Relaxed point defects in La2Zn2SbAsO2 (P2/m)

Each is one defect in a periodic cell, named by the atoms that it adds and removes. Nearby atoms may have rearranged, and its site needn't be the most stable one. Unless it was free, the lattice is the bulk crystal's, which may come from another functional.

Sb in place of one O atom (As8La16O15Sb9Zn16, charge -1), loosely relaxed in r2SCAN:
64
Lattice="7.2598 -8.3588 0.0053 7.2598 8.3588 0.0053 -2.2786 0 10.9467" pbc="T T T"
Sb 8.112 -6.05 0.636
O 8.463 -1.995 0.944
O 4.908 -0.045 0.885
O 8.489 2.102 0.898
O 5.05 4.203 0.923
O 8.54 6.278 0.873
O 4.655 -3.999 0.979
O 11.932 -0.228 0.975
La 2.571 -0.128 1.44
La 9.932 -3.859 1.537
La 6.079 -2.142 1.498
La 9.592 0.002 1.522
La 6.07 2.085 1.47
La 9.608 4.221 1.507
La 6.122 6.311 1.473
La 5.395 -6.281 1.607
As 3.631 2.129 3.568
As 3.572 -2.089 3.722
Sb 0.013 0.045 3.705
Sb 7.256 -4.161 3.791
As 10.856 -2.002 3.759
Sb 7.211 0.008 3.77
Sb 7.23 4.206 3.772
As 10.693 2.135 3.852
Zn 4.687 0.017 4.409
Zn 11.993 0.084 4.416
Zn 1.36 2.126 4.431
Zn 4.714 4.222 4.424
Zn 4.726 -4.164 4.485
Zn 1.28 -2.072 4.651
Zn 8.532 -2.064 4.686
Zn 8.416 2.098 4.76
Zn 3.866 2.039 6.138
Zn 10.932 -2.204 6.308
Zn 3.733 -2.14 6.316
Zn 0.348 -0.089 6.374
Zn 10.938 2.041 6.432
Zn 7.581 -4.205 6.483
Zn 7.585 -0.054 6.506
Zn 7.593 4.17 6.513
Sb 12.252 -0.108 7.148
As 1.616 2.043 7.102
Sb 5.062 -0.052 7.167
Sb 5.063 4.124 7.168
Sb 5.02 -4.242 7.257
As 1.461 -2.131 7.272
As 8.691 -2.123 7.286
As 8.647 2.053 7.293
La 6.601 -6.508 8.808
La 6.242 6.269 9.448
La 2.478 -4.192 9.531
La 6.227 -2.136 9.514
La 2.681 -0.063 9.456
La 9.689 -0.057 9.531
La 6.259 2.073 9.5
La 2.683 4.227 9.478
O 0.339 -0.146 9.937
O 3.791 -2.105 10.105
O 7.31 -0.035 10.079
O 3.84 2.053 10.088
O 7.326 4.215 10.068
O 3.854 6.27 10.077
O 7.823 -3.651 10.168
O 9.778 2.055 10.359

Sb in place of one La atom (As8La15O16Sb9Zn16, charge -2), loosely relaxed in r2SCAN:
64
Lattice="7.2598 -8.3588 0.0053 7.2598 8.3588 0.0053 -2.2786 0 10.9467" pbc="T T T"
O 5.391 -0.012 0.793
O 8.259 -5.878 0.862
O 4.808 -4.21 0.892
O 8.486 -2.096 0.872
O 11.96 -0.031 0.896
O 8.494 2.103 0.878
O 4.827 4.198 0.887
O 8.388 6.09 0.924
Sb 1.431 -0.115 1.339
La 6.007 -6.302 1.461
La 9.683 -4.174 1.507
La 6.063 -2.103 1.48
La 9.637 0 1.48
La 6.058 2.086 1.475
La 9.708 4.181 1.516
La 5.963 6.285 1.459
As 3.59 -2.113 3.699
As 10.816 -2.096 3.687
As 3.592 2.103 3.672
As 10.82 2.089 3.685
Sb 7.238 -4.19 3.808
Sb 0.032 -0.015 3.836
Sb 7.246 -0.002 3.813
Sb 7.245 4.202 3.782
Zn 4.672 0 4.347
Zn 11.936 -0.005 4.357
Zn 4.702 4.166 4.445
Zn 4.702 -4.176 4.457
Zn 1.351 -2.129 4.705
Zn 8.536 -2.094 4.674
Zn 1.347 2.121 4.655
Zn 8.535 2.1 4.66
Zn 3.757 -2.141 6.288
Zn 10.946 -2.098 6.305
Zn 3.734 2.098 6.262
Zn 10.94 2.086 6.299
Zn 7.541 -4.203 6.549
Zn 7.54 4.175 6.538
Zn 7.527 -0.012 6.552
Zn 0.359 -0.02 6.704
Sb 12.285 -0.002 7.121
Sb 4.992 -0.009 7.202
Sb 5.012 4.2 7.221
Sb 5.018 -4.242 7.252
As 1.468 -2.134 7.301
As 8.671 -2.097 7.297
As 1.459 2.098 7.286
As 8.668 2.078 7.292
La 2.558 -4.205 9.477
La 6.2 -2.119 9.476
La 2.585 -0.012 9.522
La 9.817 -0.014 9.479
La 6.193 2.103 9.484
La 2.558 4.181 9.467
La 6.227 6.308 9.487
La 6.218 -6.324 9.564
O 0.238 -0.042 9.744
O 3.663 -6.31 10.067
O 7.451 -4.172 10.062
O 3.792 -2.208 10.075
O 7.374 -0.001 10.066
O 3.803 2.189 10.071
O 7.409 4.196 10.084
O 3.707 6.27 10.072

Sb in place of one La atom (As8La15O16Sb9Zn16, charge -4), loosely relaxed in r2SCAN:
64
Lattice="7.2598 -8.3588 0.0053 7.2598 8.3588 0.0053 -2.2786 0 10.9467" pbc="T T T"
O 7.65 -4.895 0.489
O 6.085 -0.094 0.637
O 8.182 5.797 0.783
O 4.733 -4.274 0.916
O 8.567 -2.066 0.898
O 11.988 -0.032 0.913
O 8.537 2.108 0.891
O 4.869 4.246 0.915
Sb 2.759 0.748 1.077
La 6.2 -2.248 1.436
La 6.021 -6.221 1.472
La 9.66 -4.193 1.461
La 9.637 0.003 1.499
La 6.044 2.046 1.454
La 9.643 4.182 1.5
La 6.026 6.252 1.481
As 3.596 -2.164 3.706
As 10.831 -2.101 3.723
Sb 0.037 -0.037 3.731
As 3.559 2.039 3.683
As 10.845 2.046 3.72
Sb 7.238 -0.054 3.833
Sb 7.241 4.134 3.822
Sb 7.29 -4.249 3.878
Zn 4.665 -0.058 4.38
Zn 4.685 4.146 4.395
Zn 4.717 -4.21 4.45
Zn 12.049 -0.03 4.461
Zn 1.313 -2.114 4.627
Zn 8.562 -2.126 4.703
Zn 1.308 2.002 4.72
Zn 8.552 2.044 4.672
Zn 3.661 -2.152 6.288
Zn 10.929 -2.062 6.331
Zn 10.923 2.053 6.313
Zn 3.64 2.07 6.363
Zn 0.237 -0.048 6.504
Zn 7.523 -4.233 6.592
Zn 7.479 -0.03 6.551
Zn 7.524 4.177 6.56
Sb 4.973 -4.228 7.241
Sb 4.93 -0.035 7.226
Sb 4.965 4.177 7.183
As 1.399 -2.109 7.318
As 8.634 -2.114 7.307
Sb 12.236 0.007 7.264
As 8.633 2.061 7.294
As 1.374 2.035 7.358
La 2.552 -4.262 9.486
La 6.176 -2.132 9.498
La 9.753 -0.054 9.486
La 6.181 2.088 9.496
La 2.556 4.177 9.502
La 6.19 6.263 9.539
La 6.151 -6.195 9.619
La 2.588 -0.009 9.634
O 0.093 -0.046 9.875
O 7.53 -4.03 10.001
O 3.737 -2.306 10.045
O 3.846 2.233 10.047
O 7.439 4.121 10.03
O 3.623 -6.441 10.064
O 7.351 -0.004 10.076
O 3.693 6.319 10.064

Sb in place of one La atom (As8La15O16Sb9Zn16, charge -6), loosely relaxed in r2SCAN:
64
Lattice="7.2598 -8.3588 0.0053 7.2598 8.3588 0.0053 -2.2786 0 10.9467" pbc="T T T"
O 4.064 -1.42 0.406
O 11.558 -3.101 0.584
O 9.174 2.11 0.79
O 8.337 -6.273 0.935
O 4.965 -4.211 0.928
O 8.459 -2.042 0.922
O 12.161 0.06 0.933
O 8.422 6.185 0.919
Sb 5.057 1.888 1.135
La 6.065 -6.259 1.508
La 9.74 -4.181 1.484
La 6.004 -2.057 1.453
La 2.452 -0.054 1.453
La 9.755 -0.021 1.475
La 9.802 4.252 1.454
La 6.055 6.343 1.477
As 3.655 2.06 3.595
Sb 7.302 0.038 3.748
As 10.892 2.098 3.723
Sb 7.286 4.148 3.698
Sb 7.336 -4.183 3.848
As 3.608 -2.083 3.754
As 10.863 -2.089 3.756
Sb 0.081 0.053 3.851
Zn 4.775 0.04 4.423
Zn 12.039 0.002 4.449
Zn 4.754 4.128 4.396
Zn 4.781 -4.174 4.451
Zn 8.579 2.108 4.637
Zn 1.277 -2.136 4.657
Zn 8.561 -2.024 4.716
Zn 1.474 2.115 4.784
Zn 3.697 -2.068 6.316
Zn 10.958 -2.092 6.319
Zn 10.945 2.095 6.309
Zn 3.476 2.108 6.358
Zn 7.521 -0.049 6.505
Zn 7.507 4.207 6.468
Zn 7.57 -4.238 6.641
Zn 0.308 0.072 6.622
Sb 4.984 -4.174 7.198
Sb 4.963 0.035 7.19
Sb 12.249 0.015 7.191
Sb 4.967 4.171 7.18
As 1.413 -2.067 7.315
As 8.662 2.099 7.276
As 8.697 -2.129 7.367
As 1.336 2.089 7.656
La 2.584 -4.1 9.505
La 6.274 -2.111 9.521
La 9.86 -0.022 9.495
La 6.296 2.095 9.512
La 6.259 6.303 9.507
La 6.16 -6.262 9.557
La 2.561 0.002 9.584
O 4.088 2.139 9.645
La 2.633 4.015 9.629
O 3.981 -2.178 10.03
O -0.128 0.034 10.045
O 7.503 4.27 10.036
O 3.685 -6.249 10.09
O 7.163 -4.211 10.092
O 7.5 -0.094 10.059
O 3.979 6.491 10.062

Sb in place of one La atom (As8La15O16Sb9Zn16, charge -5, atomic moments summing to 0.5 μB), loosely relaxed in r2SCAN:
64
Lattice="7.2598 -8.3588 0.0053 7.2598 8.3588 0.0053 -2.2786 0 10.9467" pbc="T T T"
O 4.014 -1.482 0.365
O 11.594 -3.18 0.632
O 9.153 2.12 0.803
O 8.359 -6.26 0.918
O 4.969 -4.214 0.925
O 8.479 -2.084 0.919
O 12.164 0.056 0.929
O 8.414 6.225 0.919
Sb 5.2 1.784 1.159
La 5.992 -2.031 1.442
La 2.461 -0.056 1.44
La 6.067 -6.25 1.496
La 9.73 -4.193 1.49
La 9.749 -0.013 1.485
La 9.807 4.277 1.454
La 6.057 6.34 1.485
As 3.576 2.1 3.745
As 10.889 2.114 3.726
Sb 7.293 4.155 3.711
Sb 7.294 -4.123 3.819
As 3.602 -2.053 3.756
As 10.853 -2.074 3.769
Sb 0.055 0.043 3.821
Sb 7.298 0.059 3.764
Zn 4.773 0.056 4.43
Zn 4.767 4.173 4.417
Zn 4.755 -4.149 4.456
Zn 12.021 0.017 4.457
Zn 8.584 2.12 4.649
Zn 1.279 -2.127 4.655
Zn 8.561 -2.002 4.73
Zn 1.337 2.145 4.744
Zn 3.699 -2.067 6.32
Zn 10.96 -2.1 6.337
Zn 10.947 2.092 6.311
Zn 3.642 2.096 6.374
Zn 7.558 -0.049 6.505
Zn 7.536 4.181 6.485
Zn 7.543 -4.188 6.592
Zn 0.284 0.011 6.574
Sb 4.982 -4.174 7.205
Sb 5.014 0 7.221
Sb 12.25 0.011 7.201
Sb 5.01 4.187 7.22
As 1.413 -2.088 7.306
As 8.674 2.086 7.308
As 8.705 -2.133 7.384
As 1.373 2.085 7.424
La 6.172 -6.254 9.527
La 2.573 -4.093 9.52
La 6.284 -2.122 9.528
La 2.531 -0.064 9.518
La 9.851 -0.026 9.505
La 6.268 6.306 9.517
La 6.241 2.088 9.564
La 2.605 4.079 9.61
O 3.951 2.127 9.708
O 3.979 -2.137 10.026
O -0.075 0.071 10.012
O 7.472 4.251 10.04
O 3.712 -6.252 10.082
O 7.26 -4.241 10.063
O 7.477 -0.08 10.071
O 3.95 6.424 10.052

Sb in place of one Zn atom (As8La16O16Sb9Zn15, charge +3), loosely relaxed in r2SCAN:
64
Lattice="7.2598 -8.3588 0.0053 7.2598 8.3588 0.0053 -2.2786 0 10.9467" pbc="T T T"
O 8.453 2.091 0.834
O 4.835 4.179 0.847
O 8.475 -6.271 0.925
O 4.845 -4.186 0.878
O 8.478 -2.12 0.852
O 4.835 -0.001 0.85
O 12.103 0.005 0.879
O 8.478 6.299 0.852
La 9.699 -4.153 1.439
La 6.013 -2.065 1.407
La 2.436 -0.028 1.432
La 6.085 2.088 1.404
La 6.009 6.248 1.405
La 5.999 -6.271 1.458
La 9.673 -0.005 1.474
La 9.675 4.182 1.474
As 3.585 -2.117 3.646
As 10.808 2.089 3.64
As 10.846 -2.061 3.651
Sb 7.225 0 3.74
As 3.698 2.092 3.717
Sb 7.224 4.191 3.74
Sb 7.193 -4.025 3.806
Sb -0.064 -0.147 3.798
Zn 4.608 -4.224 4.472
Zn 4.724 -0.096 4.485
Zn 11.872 0.046 4.48
Sb 1.263 2.094 4.543
Zn 4.721 4.28 4.479
Zn 1.373 -2.176 4.725
Zn 8.633 -1.986 4.724
Zn 8.528 2.098 4.65
Zn 3.707 -2.092 6.3
Zn 10.97 -2.089 6.305
Zn 10.928 2.087 6.28
Zn 3.842 2.088 6.446
Zn 7.551 0.014 6.51
Zn 7.556 4.141 6.511
Zn 7.472 -4.033 6.686
Zn 0.215 -0.151 6.67
As 1.411 2.085 7.143
Sb 4.963 -4.196 7.199
Sb 5.031 -0.041 7.2
Sb 12.225 0.016 7.205
Sb 5.035 4.218 7.197
As 1.44 -2.141 7.299
As 8.705 -2.048 7.302
As 8.677 2.08 7.275
La 2.585 -0.027 9.441
La 6.222 2.088 9.444
La 2.579 4.205 9.436
La 6.156 -6.273 9.512
La 2.54 -4.19 9.468
La 6.214 -2.091 9.472
La 9.805 0.005 9.467
La 6.214 6.274 9.475
O 0.161 0.035 10.043
O 3.739 2.091 10.034
O 3.768 -6.269 10.1
O 7.413 -4.217 10.05
O 3.757 -2.071 10.062
O 7.406 -0.005 10.074
O 7.401 4.178 10.075
O 3.755 6.249 10.061

Sb in place of one Zn atom (As8La16O16Sb9Zn15, charge +1), loosely relaxed in r2SCAN:
64
Lattice="7.2598 -8.3588 0.0053 7.2598 8.3588 0.0053 -2.2786 0 10.9467" pbc="T T T"
O 4.872 -0.042 0.824
O 8.542 2.088 0.826
O 4.872 4.22 0.824
O 8.436 -6.27 0.888
O 4.84 -4.179 0.873
O 8.46 -2.06 0.86
O 12.102 -0.002 0.877
O 8.46 6.24 0.861
La 6.041 -2.086 1.435
La 2.453 -0.021 1.448
La 6.135 2.09 1.364
La 6.042 6.262 1.434
La 6.01 -6.268 1.472
La 9.71 -4.161 1.451
La 9.7 -0.008 1.476
La 9.698 4.184 1.474
As 3.843 2.088 3.302
As 3.625 -2.096 3.648
As 10.884 -2.09 3.655
Sb 7.279 -0.016 3.734
As 10.85 2.086 3.658
Sb 7.28 4.198 3.734
Sb 7.27 -4.135 3.797
Sb 0.011 -0.046 3.797
Zn 4.741 0.012 4.385
Zn 4.742 4.167 4.385
Zn 4.683 -4.209 4.456
Zn 11.946 0.025 4.462
Sb 1.611 2.095 4.615
Zn 8.558 2.092 4.618
Zn 1.365 -2.126 4.661
Zn 8.623 -2.05 4.665
Zn 3.639 -2.102 6.289
Zn 10.896 -2.082 6.296
Zn 10.924 2.088 6.295
Zn 7.51 0.031 6.497
Zn 7.511 4.147 6.496
Zn 7.478 -4.154 6.694
Zn 0.219 -0.03 6.685
Zn 3.536 2.089 6.912
Sb 4.95 -0.013 7.107
Sb 4.95 4.192 7.109
Sb 4.939 -4.177 7.189
Sb 12.198 -0.002 7.195
As 1.37 -2.117 7.277
As 8.626 -2.064 7.282
As 8.649 2.091 7.258
As 1.222 2.091 7.647
La 6.243 2.089 9.434
La 6.141 -6.27 9.534
La 2.537 -4.182 9.453
La 6.18 -2.072 9.472
La 2.529 -0.029 9.451
La 9.8 0.004 9.456
La 2.53 4.209 9.452
La 6.181 6.253 9.473
O 3.838 2.089 10.022
O 3.703 -6.269 10.099
O 7.354 -4.124 10.09
O 3.763 -2.111 10.063
O 0.096 -0.056 10.086
O 7.408 0.001 10.057
O 7.407 4.178 10.056
O 3.763 6.289 10.063

La in place of one O atom (As8La17O15Sb8Zn16, charge +1), loosely relaxed in r2SCAN:
64
Lattice="7.2598 -8.3588 0.0053 7.2598 8.3588 0.0053 -2.2786 0 10.9467" pbc="T T T"
O 8.502 -1.969 0.84
O 8.402 2.089 0.847
O 8.504 6.147 0.841
O 4.69 -4.144 0.862
O 4.98 -0.138 0.871
O 11.947 -0.032 0.865
O 4.98 4.318 0.873
La 6.134 -2.206 1.441
La 6.133 6.383 1.441
La 5.605 -6.271 1.52
La 9.945 -3.776 1.511
La 2.684 -0.405 1.503
La 9.59 0.056 1.462
La 5.974 2.087 1.46
La 9.591 4.12 1.463
La 8.524 -6.272 1.819
As 3.631 -2.191 3.726
As 10.892 -1.985 3.73
As 3.541 2.094 3.699
As 10.739 2.088 3.711
Sb 7.21 4.192 3.748
Sb 7.301 -4.213 3.806
Sb 0.04 0.031 3.8
Sb 7.207 -0.015 3.751
Zn 4.689 -0.036 4.411
Zn 4.692 4.225 4.409
Zn 4.727 -4.263 4.469
Zn 11.989 0.088 4.477
Zn 1.33 -2.137 4.633
Zn 8.59 -2.042 4.641
Zn 8.453 2.089 4.672
Zn 1.302 2.09 4.97
Zn 10.891 2.088 6.341
Zn 3.71 -2.135 6.367
Zn 10.969 -2.046 6.374
Zn 3.665 2.09 6.371
Zn 7.526 -0.001 6.501
Zn 7.528 4.178 6.5
Zn 7.553 -4.179 6.592
Zn 0.292 -0.002 6.587
Sb 5.02 -4.239 7.218
Sb 4.981 -0.004 7.151
Sb 12.279 0.059 7.225
Sb 4.982 4.186 7.151
As 1.41 -2.096 7.253
As 8.67 -2.081 7.26
As 8.633 2.09 7.278
As 1.385 2.091 7.426
La 2.531 -4.192 9.439
La 6.208 -2.079 9.426
La 9.794 0.013 9.443
La 6.167 2.089 9.438
La 6.21 6.26 9.426
La 2.588 -0.034 9.466
La 2.584 4.213 9.467
La 6.211 -6.271 9.599
O 7.364 0.043 10.026
O 7.361 4.135 10.028
O 3.683 -6.269 10.12
O 7.457 -4.085 10.08
O 3.798 -2.16 10.057
O 0.201 -0.097 10.075
O 3.728 2.091 10.09
O 3.799 6.336 10.059

La in place of one O atom (As8La17O15Sb8Zn16, charge +3), loosely relaxed in r2SCAN:
64
Lattice="7.2598 -8.3588 0.0053 7.2598 8.3588 0.0053 -2.2786 0 10.9467" pbc="T T T"
O 4.671 -4.19 0.801
O 11.926 0.005 0.808
O 8.416 2.09 0.83
O 8.478 -2.03 0.863
O 5.008 -0.136 0.879
O 5.01 4.319 0.879
O 8.485 6.211 0.861
La 6.118 -2.194 1.443
La 9.548 0.033 1.443
La 9.551 4.145 1.443
La 6.122 6.372 1.441
La 10.031 -3.753 1.532
La 2.767 -0.424 1.524
La 5.989 2.091 1.457
La 5.359 -6.274 1.695
La 8.4 -6.259 1.669
As 3.541 2.099 3.613
As 3.628 -2.183 3.732
As 10.882 -1.984 3.733
Sb 0.001 0.062 3.74
Sb 7.256 -4.237 3.752
Sb 7.198 -0.003 3.785
As 10.622 2.094 3.824
Sb 7.203 4.188 3.784
Zn 4.689 -0.022 4.443
Zn 4.694 4.226 4.435
Zn 4.69 -4.265 4.501
Zn 11.952 0.094 4.5
Zn 1.305 -2.097 4.578
Zn 8.56 -2.073 4.586
Zn 1.34 2.091 4.837
Zn 8.383 2.092 4.794
Zn 3.759 2.086 6.222
Zn 3.682 -2.105 6.354
Zn 10.934 -2.09 6.359
Zn 10.843 2.085 6.405
Zn 7.528 -0.008 6.525
Zn 7.529 4.182 6.524
Zn 7.512 -4.216 6.558
Zn 0.256 0.028 6.551
Sb 4.969 -4.223 7.208
As 1.379 -2.062 7.229
As 8.634 -2.122 7.236
Sb 4.99 -0.009 7.156
Sb 12.229 0.032 7.204
Sb 4.991 4.182 7.152
As 1.491 2.088 7.276
As 8.628 2.088 7.417
La 6.424 -6.277 9.256
La 2.42 -4.009 9.394
La 6.186 -2.123 9.438
La 9.681 -0.171 9.398
La 6.162 2.089 9.428
La 6.187 6.299 9.435
La 2.607 -0.005 9.458
La 2.605 4.184 9.458
O 3.759 -2.14 10.044
O 7.33 -0.04 10.014
O 7.329 4.217 10.014
O 3.763 6.319 10.042
O 7.451 -4.137 10.13
O 0.188 -0.038 10.12
O 3.72 2.089 10.068
O 4.708 -6.283 10.827

La in place of one O atom (As8La17O15Sb8Zn16, charge +5), loosely relaxed in r2SCAN:
64
Lattice="7.2598 -8.3588 0.0053 7.2598 8.3588 0.0053 -2.2786 0 10.9467" pbc="T T T"
O 8.499 -1.993 0.841
O 8.411 2.089 0.83
O 8.496 6.173 0.843
O 4.69 -4.16 0.853
O 4.975 -0.124 0.857
O 11.95 -0.012 0.855
O 4.97 4.304 0.859
La 6.136 -2.159 1.43
La 9.568 0.059 1.444
La 6.043 2.091 1.449
La 9.562 4.117 1.444
La 6.129 6.335 1.432
La 5.421 -6.266 1.569
La 10.036 -3.616 1.556
La 2.785 -0.572 1.551
La 8.525 -6.287 1.804
As 3.506 2.09 3.541
Sb 7.31 -4.214 3.691
Sb 0.055 0.025 3.694
As 3.641 -2.219 3.775
As 10.902 -1.968 3.771
Sb 7.217 0.002 3.785
As 10.708 2.087 3.782
Sb 7.223 4.172 3.789
Zn 4.712 -0.05 4.444
Zn 4.714 4.225 4.44
Zn 4.735 -4.282 4.471
Zn 11.995 0.095 4.475
Zn 1.327 -2.157 4.687
Zn 8.583 -2.03 4.678
Zn 8.45 2.086 4.791
Zn 1.296 2.09 4.864
Zn 3.711 2.089 6.249
Zn 3.668 -2.088 6.374
Zn 10.927 -2.092 6.373
Zn 10.877 2.092 6.427
Zn 7.531 0.005 6.547
Zn 7.545 -4.175 6.562
Zn 0.28 -0.002 6.564
Zn 7.529 4.18 6.556
Sb 5.003 -4.177 7.14
Sb 4.978 0.015 7.135
Sb 12.257 0.001 7.146
Sb 4.976 4.168 7.134
As 1.384 -2.071 7.278
As 8.644 -2.101 7.273
As 1.44 2.091 7.278
As 8.637 2.094 7.367
La 6.215 -6.263 9.248
La 2.546 -4.143 9.447
La 6.182 -2.071 9.427
La 9.8 -0.035 9.448
La 6.197 2.093 9.416
La 6.176 6.251 9.431
La 2.593 0.015 9.457
La 2.59 4.169 9.456
O 3.809 -2.139 10.041
O 7.352 0.006 10.016
O 7.352 4.174 10.018
O 3.803 6.321 10.043
O 3.679 2.092 10.068
O 4.044 -6.266 10.335
O 7.332 -4.368 10.278
O 0.063 0.2 10.282

La in place of one O atom (As8La17O15Sb8Zn16, charge -1), loosely relaxed in r2SCAN:
64
Lattice="7.2598 -8.3588 0.0053 7.2598 8.3588 0.0053 -2.2786 0 10.9467" pbc="T T T"
O 8.494 -1.962 0.827
O 8.429 2.089 0.849
O 8.496 6.141 0.825
O 4.71 -4.145 0.852
O 4.965 -0.12 0.862
O 11.971 -0.033 0.856
O 4.966 4.301 0.863
La 9.86 -3.884 1.418
La 6.12 -2.202 1.429
La 2.599 -0.297 1.408
La 5.947 2.088 1.448
La 9.624 4.127 1.45
La 6.121 6.38 1.426
La 5.762 -6.27 1.451
La 9.625 0.05 1.451
La 8.512 -6.264 2.233
As 3.601 -2.145 3.67
As 10.86 -2.029 3.676
Sb 7.225 -0.015 3.733
As 10.77 2.091 3.678
Sb 7.225 4.194 3.733
As 3.632 2.093 3.831
Sb 7.24 -4.137 3.908
Sb -0.019 -0.045 3.901
Zn 4.717 -0.052 4.415
Zn 4.717 4.241 4.414
Zn 4.674 -4.214 4.457
Zn 11.933 0.041 4.463
Zn 1.339 -2.145 4.644
Zn 8.597 -2.034 4.649
Zn 8.477 2.09 4.635
Zn 1.262 2.091 5.076
Zn 3.721 -2.14 6.303
Zn 10.979 -2.042 6.311
Zn 10.911 2.087 6.298
Zn 3.668 2.089 6.422
Zn 7.523 -0.002 6.491
Zn 7.524 4.179 6.491
Zn 7.539 -4.168 6.642
Zn 0.281 -0.016 6.635
Sb 4.999 -4.234 7.218
Sb 4.985 -0.022 7.168
Sb 12.261 0.053 7.225
As 8.64 2.09 7.247
Sb 4.986 4.201 7.168
As 1.43 -2.111 7.26
As 8.689 -2.068 7.265
As 1.386 2.089 7.49
La 2.535 -4.196 9.435
La 6.208 -2.08 9.422
La 9.797 0.018 9.439
La 6.17 2.088 9.447
La 6.209 6.259 9.42
La 2.584 -0.036 9.466
La 2.582 4.216 9.466
La 6.178 -6.27 9.609
O 3.654 -6.269 10.023
O 7.485 -4.013 9.996
O 0.227 -0.17 9.987
O 7.374 0.052 10.022
O 7.373 4.125 10.021
O 3.783 -2.146 10.051
O 3.775 2.09 10.083
O 3.783 6.324 10.051

La in place of one O atom (As8La17O15Sb8Zn16, charge +4, atomic moments summing to 0.5 μB), relaxed in r2SCAN:
64
Lattice="7.2598 -8.3588 0.0053 7.2598 8.3588 0.0053 -2.2786 0 10.9467" pbc="T T T"
O 4.66 -4.215 0.783
O 11.915 0.036 0.789
O 8.423 2.089 0.821
O 8.477 -2.04 0.86
O 4.999 -0.137 0.881
O 4.999 4.317 0.881
O 8.48 6.218 0.859
La 6.121 -2.198 1.438
La 9.537 0.032 1.434
La 9.539 4.145 1.433
La 6.121 6.376 1.438
La 10.047 -3.705 1.54
La 2.787 -0.475 1.533
La 6.014 2.09 1.463
La 5.336 -6.271 1.672
La 8.412 -6.267 1.722
As 3.535 2.096 3.587
As 3.633 -2.198 3.738
As 10.893 -1.977 3.74
Sb 0.007 0.049 3.743
Sb 7.265 -4.228 3.751
Sb 7.199 -0.001 3.78
As 10.633 2.091 3.822
Sb 7.204 4.18 3.777
Zn 4.691 -0.028 4.441
Zn 4.697 4.22 4.436
Zn 4.689 -4.272 4.502
Zn 11.952 0.097 4.506
Zn 1.311 -2.125 4.593
Zn 8.571 -2.053 4.599
Zn 1.343 2.09 4.845
Zn 8.393 2.089 4.799
Zn 3.765 2.088 6.229
Zn 3.677 -2.098 6.358
Zn 10.933 -2.088 6.364
Zn 10.837 2.088 6.42
Zn 7.527 -0.006 6.521
Zn 7.528 4.184 6.52
Zn 7.517 -4.215 6.56
Zn 0.257 0.032 6.556
Sb 4.991 -0.006 7.146
Sb 4.992 4.185 7.143
Sb 4.968 -4.214 7.198
As 1.371 -2.056 7.225
As 8.63 -2.123 7.231
Sb 12.226 0.033 7.202
As 1.494 2.089 7.271
As 8.621 2.091 7.416
La 6.406 -6.272 9.239
La 2.407 -3.995 9.373
La 6.181 -2.128 9.43
La 9.665 -0.184 9.379
La 6.159 2.09 9.414
La 6.181 6.306 9.43
La 2.608 -0.003 9.454
La 2.607 4.183 9.454
O 3.763 -2.139 10.043
O 7.312 -0.051 10.004
O 7.313 4.229 10.004
O 3.763 6.319 10.043
O 3.706 2.09 10.076
O 7.457 -4.195 10.163
O 0.195 0.016 10.156
O 4.759 -6.277 10.876

La in place of one O atom (As8La17O15Sb8Zn16, charge +2, atomic moments summing to 1.7 μB), loosely relaxed in r2SCAN:
64
Lattice="7.2598 -8.3588 0.0053 7.2598 8.3588 0.0053 -2.2786 0 10.9467" pbc="T T T"
O 4.673 -4.126 0.837
O 11.927 -0.05 0.844
O 8.458 -1.976 0.869
O 4.988 -0.095 0.892
O 8.432 2.089 0.852
O 4.992 4.275 0.894
O 8.462 6.157 0.871
La 8.386 -6.261 1.369
La 6.118 -2.173 1.468
La 9.58 0.049 1.467
La 6.008 2.09 1.492
La 9.581 4.126 1.465
La 6.121 6.351 1.469
La 5.392 -6.271 1.605
La 10.007 -3.683 1.604
La 2.742 -0.489 1.594
As 3.54 2.091 3.519
Sb 7.31 -4.248 3.699
Sb 0.049 0.07 3.69
As 3.657 -2.209 3.788
As 10.917 -1.972 3.792
Sb 7.214 -0.004 3.823
As 10.682 2.089 3.839
Sb 7.218 4.181 3.821
Zn 4.686 0.002 4.44
Zn 4.688 4.18 4.442
Zn 4.767 -4.279 4.458
Zn 12.03 0.102 4.461
Zn 1.31 -2.088 4.591
Zn 8.57 -2.089 4.597
Zn 1.373 2.09 4.718
Zn 8.443 2.09 4.79
Zn 3.722 2.089 6.211
Zn 3.653 -2.082 6.362
Zn 10.91 -2.102 6.365
Zn 10.871 2.088 6.444
Zn 7.546 -4.19 6.493
Zn 0.286 0.009 6.486
Zn 7.528 -0.003 6.572
Zn 7.528 4.18 6.572
Sb 4.987 -4.167 7.167
Sb 4.97 0.012 7.18
Sb 12.244 -0.016 7.169
Sb 4.969 4.168 7.18
As 1.373 -2.066 7.292
As 8.632 -2.111 7.299
As 1.464 2.09 7.255
As 8.633 2.091 7.432
La 6.286 -6.271 9.13
La 2.515 -4.06 9.441
La 9.777 -0.116 9.449
La 6.178 2.09 9.443
La 6.187 -2.101 9.464
La 2.565 0.026 9.486
La 2.563 4.154 9.488
La 6.189 6.279 9.465
O 7.36 -0.025 10.035
O 7.361 4.202 10.035
O 3.778 -2.125 10.06
O 3.71 2.09 10.094
O 3.78 6.304 10.062
O 7.379 -4.287 10.225
O 0.119 0.102 10.215
O 4.312 -6.276 10.473
